Relaxed structures: I4mm Pb2ZrTiO6(110) [perovskite (100)] on Fd-3m C(100)

1 cell of Pb2ZrTiO6(110) on 5 of C(100), with [1-11] along [01-3]; the film is strained by −1.0% and −4.0% in the plane and +3.6% along its normal. The learned potential PET-MAD placed the film on the substrate, for up to three pairs of terminations. DFT then relaxed up to 6 Å on each side of the interface, with the rest of the substrate held and the rest of the film rigid, and the same atoms of each slab alone.

The interface (80 C, 10 H, 30 O, 10 Pb, 5 Ti and 5 Zr atoms), relaxed in r2SCAN+rVV10:
140
Lattice="2.5165 5.0329 0 -5.0329 2.5165 0 0 0 48" pbc="T T F"
H -0.246 1.26 6.69
H -2.762 3.776 6.69
H -0.246 3.776 6.69
H -2.762 6.292 6.69
H -0.246 6.293 6.69
H -1.362 1.256 7.455
H -3.878 3.772 7.455
H -1.362 3.772 7.455
H 1.154 3.772 7.455
H -1.362 6.288 7.455
C -2.368 1.259 7.708
C 0.148 1.259 7.708
C -2.368 3.776 7.708
C 0.148 3.776 7.708
C -2.368 6.292 7.708
C -2.522 2.517 8.543
C -0.005 2.517 8.543
C -2.522 5.034 8.543
C -0.005 5.033 8.543
C 2.511 5.034 8.543
C -3.776 2.517 9.442
C -1.26 2.517 9.442
C 1.256 2.517 9.442
C -1.26 5.033 9.442
C 1.256 5.033 9.442
C -1.258 1.258 10.325
C -3.774 3.774 10.325
C -1.258 3.775 10.325
C 1.259 3.775 10.325
C -1.258 6.291 10.325
C -2.517 1.258 11.213
C 0 1.258 11.213
C -2.517 3.774 11.213
C 0 3.774 11.213
C -2.517 6.291 11.213
C 0 0 12.099
C -2.517 2.517 12.099
C 0 2.517 12.099
C -2.517 5.033 12.099
C 0 5.033 12.099
C -3.775 2.517 12.988
C -1.258 2.517 12.988
C 1.258 2.517 12.988
C -1.258 5.033 12.988
C 1.258 5.033 12.988
C -1.258 1.258 13.878
C -3.775 3.775 13.878
C -1.258 3.775 13.878
C 1.258 3.775 13.878
C -1.258 6.291 13.878
C -2.516 1.258 14.768
C 0 1.258 14.768
C -2.517 3.775 14.768
C 0 3.775 14.768
C -2.517 6.291 14.768
C 0 0 15.657
C -2.517 2.517 15.657
C 0 2.517 15.657
C -2.517 5.033 15.657
C 0 5.033 15.657
C -3.775 2.517 16.547
C -1.258 2.517 16.547
C 1.258 2.517 16.547
C -1.258 5.033 16.547
C 1.258 5.033 16.547
C -1.25 1.259 17.428
C -3.774 3.775 17.443
C -1.262 3.775 17.431
C 1.263 3.765 17.439
C -1.262 6.299 17.438
C 0.004 1.231 18.339
C -2.511 1.279 18.29
C -2.523 3.803 18.34
C -0.002 3.753 18.297
C -2.52 6.29 18.366
C 0.003 5.039 19.104
C -0.008 2.457 19.209
C -2.503 2.571 19.197
C -2.509 5.06 19.29
C -2.524 7.523 19.28
C -1.271 2.508 20.099
C -1.169 5.046 20.067
C 1.163 5.036 20.085
C -3.718 2.518 20.165
C 1.201 2.507 20.204
C -0.856 3.788 20.844
C -1.653 1.252 20.915
C 0.713 3.803 20.944
C -3.859 3.764 21.034
C -0.784 6.272 20.953
O -1.366 6.126 22.247
O -3.159 3.781 22.288
O 0.914 4.038 22.364
Zr -0.265 0.566 22.628
Ti -1.379 4.083 22.837
O -0.908 2.377 23.293
O -1.193 4.612 24.727
O -0.122 0.2 24.784
Pb -2.914 1.795 24.926
Pb 0.982 3.04 24.967
O -0.913 2.243 26.665
O -3.401 3.841 26.707
O 0.683 4.571 26.85
Ti -0.21 0.487 26.854
Zr -1.452 4.291 26.882
O -1.684 6.32 26.927
O -0.065 0.49 28.803
O -1.286 4.252 28.901
Pb -2.919 1.825 29.046
Pb 0.854 3.084 29.067
O 0.444 4.865 30.843
O -0.647 2.489 30.891
O -3.181 3.57 30.888
O -1.945 6.12 30.867
Zr -0.215 0.527 31.04
Ti -1.466 4.309 31.045
O -1.323 4.264 32.966
O -0.028 0.477 33.064
Pb -2.921 1.826 33.231
Pb 0.856 3.083 33.21
O -0.687 2.345 35.03
O -3.331 3.607 35.007
O 0.594 4.828 35.052
O -1.906 6.263 35.055
Ti -0.208 0.534 35.209
Zr -1.473 4.302 35.203
O -0.041 0.524 37.154
Pb -2.806 1.899 37.2
Pb 0.875 3.031 37.229
O -1.357 4.144 37.263
O -0.299 2.562 39.212
O -3.08 3.128 39.186
Zr -0.241 0.48 39.291
Ti -1.488 4.31 39.33
O 0.276 5.222 39.342
O -2.414 5.945 39.332
O -1.478 3.942 41.17
O 0.184 0.759 41.282
Pb -2.868 2.082 41.304
Pb 0.711 3.022 41.28

The strained slab of I4mm Pb2ZrTiO6(110) [perovskite (100)] alone (30 O, 10 Pb, 5 Ti and 5 Zr atoms), relaxed in r2SCAN+rVV10:
50
Lattice="2.5165 5.0329 0 -5.0329 2.5165 0 0 0 32" pbc="T T F"
O 0.402 4.907 6.636
O -2.021 6.128 6.693
O -0.79 2.501 6.842
Zr -0.194 0.533 6.865
O -3.227 3.695 6.882
Ti -1.406 4.356 6.962
O -0.188 0.393 8.847
Pb 1.023 3.06 8.786
O -1.282 4.436 8.794
Pb -2.778 1.891 8.854
O -3.415 3.91 10.714
O -0.99 2.263 10.795
Ti -0.222 0.538 10.907
Zr -1.451 4.345 10.911
O 0.687 4.6 10.903
O -1.663 6.378 10.917
O -0.063 0.535 12.841
O -1.284 4.297 12.939
Pb -2.917 1.87 13.085
Pb 0.856 3.13 13.106
O -0.645 2.534 14.93
O -3.179 3.615 14.926
O 0.446 4.911 14.881
O -1.943 6.165 14.905
Zr -0.213 0.572 15.078
Ti -1.464 4.354 15.083
O -1.321 4.31 17.005
O -0.026 0.522 17.103
Pb 0.858 3.128 17.248
Pb -2.918 1.871 17.269
O -3.329 3.652 19.045
O -0.685 2.39 19.069
O 0.596 4.874 19.09
O -1.904 6.309 19.093
Ti -0.205 0.579 19.247
Zr -1.471 4.347 19.242
O -0.039 0.57 21.192
Pb -2.804 1.944 21.238
Pb 0.878 3.076 21.268
O -1.355 4.189 21.301
O -3.078 3.173 23.224
Zr -0.239 0.525 23.329
O -0.297 2.607 23.251
Ti -1.486 4.356 23.369
O 0.278 5.267 23.38
O -2.412 5.99 23.371
O -1.476 3.988 25.209
O 0.186 0.804 25.32
Pb -2.866 2.127 25.343
Pb 0.713 3.067 25.319

The interface (80 C, 10 H, 30 O, 10 Pb, 5 Ti and 5 Zr atoms), relaxed in r2SCAN+rVV10:
140
Lattice="2.5165 5.0329 0 -5.0329 2.5165 0 0 0 50.4" pbc="T T F"
H -0.246 1.26 7.695
H -2.762 3.776 7.695
H -0.246 3.776 7.695
H -2.762 6.292 7.695
H -0.246 6.293 7.695
H -1.362 1.256 8.46
H -3.878 3.772 8.46
H -1.362 3.772 8.46
H 1.154 3.772 8.46
H -1.362 6.288 8.46
C -2.368 1.259 8.712
C 0.148 1.259 8.712
C -2.368 3.776 8.712
C 0.148 3.776 8.712
C -2.368 6.292 8.712
C -2.522 2.517 9.547
C -0.005 2.517 9.547
C -2.522 5.034 9.547
C -0.005 5.033 9.547
C 2.511 5.034 9.547
C -3.776 2.517 10.446
C -1.26 2.517 10.446
C 1.256 2.517 10.446
C -1.26 5.033 10.446
C 1.256 5.033 10.446
C -1.258 1.258 11.329
C -3.774 3.774 11.329
C -1.258 3.775 11.329
C 1.259 3.775 11.329
C -1.258 6.291 11.329
C -2.517 1.258 12.217
C 0 1.258 12.217
C -2.517 3.774 12.217
C 0 3.774 12.217
C -2.517 6.291 12.217
C 0 0 13.103
C -2.517 2.517 13.103
C 0 2.517 13.103
C -2.517 5.033 13.103
C 0 5.033 13.103
C -3.775 2.517 13.993
C -1.258 2.517 13.993
C 1.258 2.517 13.993
C -1.258 5.033 13.993
C 1.258 5.033 13.993
C -1.258 1.258 14.883
C -3.775 3.775 14.883
C -1.258 3.775 14.883
C 1.258 3.775 14.883
C -1.258 6.291 14.883
C -2.516 1.258 15.772
C 0 1.258 15.772
C -2.517 3.775 15.772
C 0 3.775 15.772
C -2.517 6.291 15.772
C 0 0 16.662
C -2.517 2.517 16.662
C 0 2.517 16.662
C -2.517 5.033 16.662
C 0 5.033 16.662
C -3.775 2.517 17.552
C -1.258 2.517 17.552
C 1.258 2.517 17.552
C -1.258 5.033 17.552
C 1.258 5.033 17.552
C -1.256 1.256 18.433
C -3.774 3.772 18.446
C -1.258 3.777 18.432
C 1.265 3.767 18.445
C -1.262 6.301 18.446
C 0.003 1.226 19.335
C -2.516 1.279 19.307
C -2.515 3.801 19.341
C 0 3.758 19.3
C -2.511 6.289 19.378
C -0.006 5.041 20.128
C -0.012 2.453 20.18
C -2.5 2.576 20.211
C -2.494 5.049 20.292
C 2.498 5.011 20.292
C -1.241 2.507 21.09
C 1.202 2.526 21.148
C -1.157 5.031 21.127
C 1.166 5.034 21.109
C -3.716 2.525 21.196
C -1.646 1.264 21.91
C -0.814 3.762 21.896
C 0.77 3.77 21.909
C -3.793 3.812 21.978
C -0.77 6.271 22.016
O -3.846 3.891 23.239
O -1.185 6.16 23.332
Pb 1.803 4.524 23.904
Pb -1.688 2.985 23.989
O 0.066 3.718 25.731
O -2.398 4.867 25.921
Zr 0.687 1.776 26.214
O -3.764 2.289 26.245
O -1.316 1.117 26.301
Ti -0.629 5.546 26.301
O -0.665 5.296 28.113
O 0.661 1.816 28.17
Pb 1.94 4.455 28.22
Pb -1.847 3.105 28.327
O -1.154 0.988 30.145
O -3.81 2.413 30.097
O -0.072 3.522 30.142
O -2.556 4.802 30.121
Ti 0.666 1.807 30.299
Zr -0.599 5.589 30.294
O 0.622 1.664 32.221
O -0.649 5.402 32.319
Pb -1.816 3.261 32.485
Pb 1.957 4.518 32.464
O -1.297 1.028 34.285
O -3.847 2.263 34.306
O -0.035 3.671 34.261
O -2.412 4.763 34.309
Zr 0.659 1.814 34.457
Ti -0.592 5.581 34.463
O -0.636 5.438 36.384
O 0.609 1.627 36.482
Pb -1.818 3.26 36.628
Pb 1.958 4.52 36.649
O -0.118 3.529 38.447
O -2.579 4.936 38.407
O -1.121 0.958 38.511
Ti 0.671 1.843 38.506
O -3.705 2.476 38.474
Zr -0.603 5.612 38.495
O 0.667 1.75 40.536
O -0.618 5.494 40.586
Pb 1.927 4.523 40.692
Pb -1.844 3.149 40.815
Ti -0.613 5.61 42.419
O -1.273 1.109 42.52
Zr 0.679 1.861 42.532
O -3.706 2.362 42.583
O -0.02 3.743 42.616
O -2.405 4.942 42.616

The strained slab of I4mm Pb2ZrTiO6(110) [perovskite (100)] alone (30 O, 10 Pb, 5 Ti and 5 Zr atoms), relaxed in r2SCAN+rVV10:
50
Lattice="2.5165 5.0329 0 -5.0329 2.5165 0 0 0 32" pbc="T T F"
Pb -1.842 3.321 6.803
O -4.112 3.857 6.761
Pb 2.188 4.422 6.778
O -1.003 5.534 6.872
O -1.467 1.437 8.62
O 0.334 3.785 8.579
Ti -0.59 5.561 8.747
Zr 0.647 1.793 8.777
O -2.323 4.363 8.838
O -1.747 7.14 8.864
O -0.633 5.359 10.743
O 0.545 1.639 10.846
Pb -1.82 3.162 10.883
Pb 1.979 4.413 10.904
O -3.827 2.368 12.733
O -1.171 0.943 12.782
O -0.089 3.476 12.779
O -2.572 4.757 12.757
Ti 0.649 1.761 12.935
Zr -0.616 5.543 12.93
O 0.605 1.618 14.857
O -0.666 5.356 14.955
Pb -1.833 3.216 15.121
Pb 1.94 4.472 15.1
O -1.314 0.982 16.921
O -3.864 2.218 16.942
O -0.052 3.626 16.897
O -2.429 4.718 16.945
Zr 0.642 1.768 17.094
Ti -0.609 5.536 17.099
O -0.653 5.393 19.021
O 0.592 1.582 19.119
Pb -1.834 3.214 19.264
Pb 1.942 4.474 19.285
O -2.596 4.891 21.044
O -1.137 0.913 21.147
Ti 0.654 1.797 21.142
O -3.722 2.43 21.11
O -0.134 3.484 21.084
Zr -0.619 5.566 21.132
O 0.65 1.704 23.172
O -0.635 5.449 23.223
Pb 1.91 4.478 23.329
Pb -1.861 3.103 23.452
Ti -0.63 5.565 25.055
O -1.29 1.064 25.156
Zr 0.663 1.815 25.168
O -3.722 2.317 25.219
O -0.036 3.697 25.253
O -2.421 4.896 25.252
